Relaxed structures from a DFT study of the aqueous cleavage of the Si-O bond of Si(OH)2F-OSi(OH)3 (a cluster model of SiO2) by acid hydrolysis with H3O⁺; 3 further explicit waters

They can include metastable forms and fragments. Learned potentials proposed many of the starting structures.

The reactants' complex (1 F, 14 H, 10 O and 2 Si atoms, charge +1, singlet), relaxed in B3LYP-D4 in a continuum of water:
27
pbc="F F F"
O -1.923 -0.019 2.006
Si -2.035 -0.507 0.471
O -2.019 0.748 -0.604
O -3.416 -1.363 0.41
O -0.766 -1.397 -0.02
Si 0.655 -2.128 0.145
O 1.71 -1.32 1.055
O 1.159 -2.433 -1.38
F 0.445 -3.533 0.89
O 0.309 1.535 -1.541
O 0.981 -0.295 -3.159
O 1.676 1.329 0.645
O -0.109 1.909 2.601
H -1.269 0.685 2.25
H -2.714 1.425 -0.556
H -3.657 -1.823 -0.409
H 1.802 -0.339 0.917
H 1.093 -1.108 -2.615
H -0.496 2.799 2.574
H 2.493 1.848 0.707
H -0.616 1.285 -1.233
H 0.617 0.802 -2.212
H 1.842 -0.141 -3.581
H 0.256 1.819 3.496
H 0.902 1.487 -0.712
H 1.086 1.636 1.382
H 1.994 -2.904 -1.526

The products' complex (1 F, 14 H, 10 O and 2 Si atoms, charge +1, singlet), relaxed in B3LYP-D4 in a continuum of water:
27
pbc="F F F"
O 1.583 -2.458 2.538
Si 0.734 -1.642 1.412
O 1.389 -2.124 0.006
O -0.886 -1.946 1.513
O 0.773 -0.016 1.6
Si -2.235 1.182 0.16
O -2.159 -0.376 -0.3
O -1.643 2.126 -1.046
F -3.764 1.61 0.374
O 0.755 1.374 -1.968
O -1.451 1.476 1.535
O 2.422 1.446 0.023
O -0.062 -1.05 -2.079
H 1.416 -2.286 3.477
H -0.947 -0.93 -1.667
H -1.185 -2.864 1.613
H -1.876 -1.042 0.376
H -2.196 2.356 -1.811
H -0.094 1.792 -1.641
H 1.435 1.429 -1.21
H 0.515 0.382 -2.1
H 0.942 -1.824 -0.82
H -0.609 0.97 1.684
H 3.286 1.047 -0.176
H 2.616 2.343 0.345
H 1.445 0.509 1.095
H -0.206 -1.486 -2.934

An intermediate (1 F, 14 H, 10 O and 2 Si atoms, charge +1, singlet), relaxed in B3LYP-D4 in a continuum of water:
27
pbc="F F F"
O 0.974 1.836 -1.373
Si 0.969 0.261 -1.763
O 1.193 0.261 -3.38
O 2.143 -0.579 -0.961
O -0.378 -0.527 -1.347
Si -1.891 -0.497 -0.72
O -3.062 -1.521 -1.267
O -1.312 -2.054 0.315
F -2.429 0.83 -1.597
O -2.058 0.274 0.764
O 1.263 2.502 1.286
O 1.145 -1.658 1.328
O 0.028 0.452 2.3
H 1.082 2.1 -0.429
H 1.12 -0.575 -3.864
H 3.067 -0.301 -1.049
H -3.704 -1.108 -1.863
H -1.929 -2.394 0.984
H -0.833 0.399 1.758
H 1.683 -1.371 0.549
H -2.464 1.154 0.71
H 2.192 2.589 1.557
H 0.845 3.348 1.52
H 0.533 1.266 1.957
H 1.668 -2.306 1.826
H 0.562 -0.373 2.027
H -0.407 -2.007 0.734

An intermediate (1 F, 14 H, 10 O and 2 Si atoms, charge +1, singlet), relaxed in B3LYP-D4 in a continuum of water:
27
pbc="F F F"
O 2.4 -0.23 0.398
Si 1.349 0.808 1.15
O 0.57 0.003 2.372
O 2.125 2.129 1.711
O 0.253 1.201 0.094
Si -0.93 1.639 -1.079
O -0.149 0.647 -2.225
O -0.591 3.27 -0.974
F -2.127 2.005 -2.255
O -0.713 -2.859 -0.278
O -2.138 0.928 -0.109
O 1.105 -1.415 -1.555
O -1.639 -1.019 1.385
H 3.179 -0.585 0.854
H 1.058 -0.396 3.109
H 2.81 2.049 2.392
H -0.586 0.605 -3.089
H 0.109 3.476 -0.34
H -0.335 -3.63 0.178
H -1.398 -3.219 -0.868
H -1.33 -1.766 0.781
H -3.029 0.947 -0.49
H 0.579 -0.565 -1.885
H 1.721 -1.08 -0.833
H 0.433 -2.017 -1.105
H -0.827 -0.714 1.896
H -1.897 -0.212 0.763

An intermediate (1 F, 14 H, 10 O and 2 Si atoms, charge +1, singlet), relaxed in B3LYP-D4 in a continuum of water:
27
pbc="F F F"
O 2.642 0.85 1.022
Si 1.95 -0.339 0.165
O 2.754 -1.731 0.372
O 1.853 0.173 -1.392
O 0.353 -0.512 0.599
Si -0.936 -1.88 0.241
O 0.335 -2.745 -0.386
O -1.69 -0.74 -0.742
F -2.088 -3.064 -0.104
O -1.244 -1.844 1.865
O -0.627 1.457 1.757
O -0.813 3.193 -0.382
O -0.532 1.161 -1.972
H 2.9 0.705 1.945
H 2.208 -2.505 0.124
H 2.65 0.348 -1.917
H 0.107 -3.613 -0.751
H -2.509 -1.047 -1.162
H -1.63 3.704 -0.508
H -1.966 -2.425 2.146
H -1.06 0.41 -1.502
H -0.768 2.145 1.063
H -1.505 1.261 2.123
H -0.091 3.843 -0.418
H -0.082 0.317 1.111
H -0.641 1.998 -1.401
H 0.428 0.878 -1.896

An intermediate (1 F, 14 H, 10 O and 2 Si atoms, charge +1, singlet), relaxed in B3LYP-D4 in a continuum of water:
27
pbc="F F F"
O -1.614 1.475 2.677
Si -0.249 1.518 1.797
O 0.879 0.609 2.522
O 0.231 3.055 1.604
O -0.599 0.824 0.298
Si 0.422 0.703 -1.267
O 1.439 1.8 -0.568
O -0.95 1.107 -2.083
F 1.358 0.471 -2.635
O 1.869 -2.671 -2.215
O -2.782 -0.397 0.086
O 0.387 -1.924 1.513
O 0.641 -0.957 -0.857
H -2.363 2.045 2.444
H 0.825 -0.357 2.346
H 0.874 3.169 0.879
H 2.246 2.009 -1.061
H -0.869 1.086 -3.049
H 1.395 -2.897 -3.033
H 1.164 -1.632 -1.463
H 2.746 -2.37 -2.505
H -2.972 -0.922 0.881
H -1.527 0.339 0.224
H -0.493 -2.267 1.742
H 1.002 -2.662 1.66
H -3.54 0.203 -0.01
H 0.483 -1.356 0.07
